Relaxed structures: Pmn21 TaIrTe4(001) on Fm-3m HfN(100)

3 cells of TaIrTe4(001) on 14 of HfN(100), with [100] along [051]; the film is strained by +2.2% and −2.8% in the plane and +0.6% along its normal. The learned potential PET-MAD placed the film on the substrate, for up to three pairs of terminations. DFT then relaxed up to 6 Å on each side of the interface, with the rest of the substrate held and the rest of the film rigid, and the same atoms of each slab alone.

The strained slab of Pmn21 TaIrTe4(001) alone (12 Ir, 12 Ta and 48 Te atoms), relaxed in r2SCAN+rVV10:
72
Lattice="-9.5759 6.3839 0 -3.192 -12.7679 0 0 0 24" pbc="T T F"
Te -3.16 -11.073 6.639
Te -6.352 -8.946 6.64
Te -9.545 -6.818 6.64
Te -3.26 -3.8 6.782
Te -6.453 -1.671 6.782
Te -9.645 0.457 6.782
Te -3.226 0.034 7.173
Te -6.418 2.161 7.173
Te -9.61 4.289 7.174
Te -3.241 -7.419 7.293
Te -6.433 -5.291 7.292
Te -9.625 -3.164 7.293
Ta -5.11 -10.523 8.535
Ta -8.302 -8.395 8.535
Ta -11.496 -6.266 8.535
Ir -2.007 -5.412 8.592
Ir -5.2 -3.285 8.591
Ir -8.392 -1.156 8.592
Ir -5.513 -7.387 8.671
Ir -8.704 -5.26 8.671
Ir -11.896 -3.131 8.671
Ta -2.398 -2.248 8.742
Ta -5.589 -0.121 8.742
Ta -8.781 2.007 8.742
Te -4.279 -5.381 9.958
Te -7.472 -3.252 9.958
Te -10.664 -1.124 9.959
Te -1.092 -0.038 10.08
Te -4.284 2.09 10.079
Te -7.476 4.219 10.078
Te -4.245 -8.974 10.497
Te -7.437 -6.847 10.497
Te -10.628 -4.719 10.497
Te -1.168 -3.848 10.623
Te -4.361 -1.721 10.624
Te -7.552 0.408 10.623
Te -2.839 -6.605 13.425
Te -6.031 -4.477 13.425
Te -9.223 -2.349 13.425
Te -2.958 0.654 13.391
Te -6.15 2.782 13.391
Te -9.342 4.91 13.391
Te -2.918 -10.464 13.854
Te -6.11 -8.336 13.854
Te -9.302 -6.208 13.854
Te -2.889 -2.996 14.037
Te -6.081 -0.868 14.037
Te -9.273 1.26 14.037
Ir -4.114 -5.029 15.258
Ir -7.306 -2.901 15.258
Ir -10.498 -0.773 15.258
Ta -1.01 0.107 15.267
Ta -4.202 2.235 15.267
Ta -7.394 4.363 15.267
Ta -3.723 -8.172 15.371
Ta -6.915 -6.044 15.371
Ta -10.107 -3.916 15.371
Ir -3.82 -0.915 15.417
Ir -7.012 1.213 15.417
Ir -10.204 3.341 15.417
Te -1.854 -5.081 16.671
Te -5.046 -2.953 16.671
Te -8.238 -0.825 16.671
Te -5.016 -10.372 16.805
Te -8.207 -8.244 16.805
Te -11.399 -6.116 16.805
Te -1.882 -1.434 17.239
Te -5.074 0.694 17.239
Te -8.266 2.822 17.239
Te -4.981 -6.606 17.26
Te -8.173 -4.478 17.26
Te -11.365 -2.35 17.26
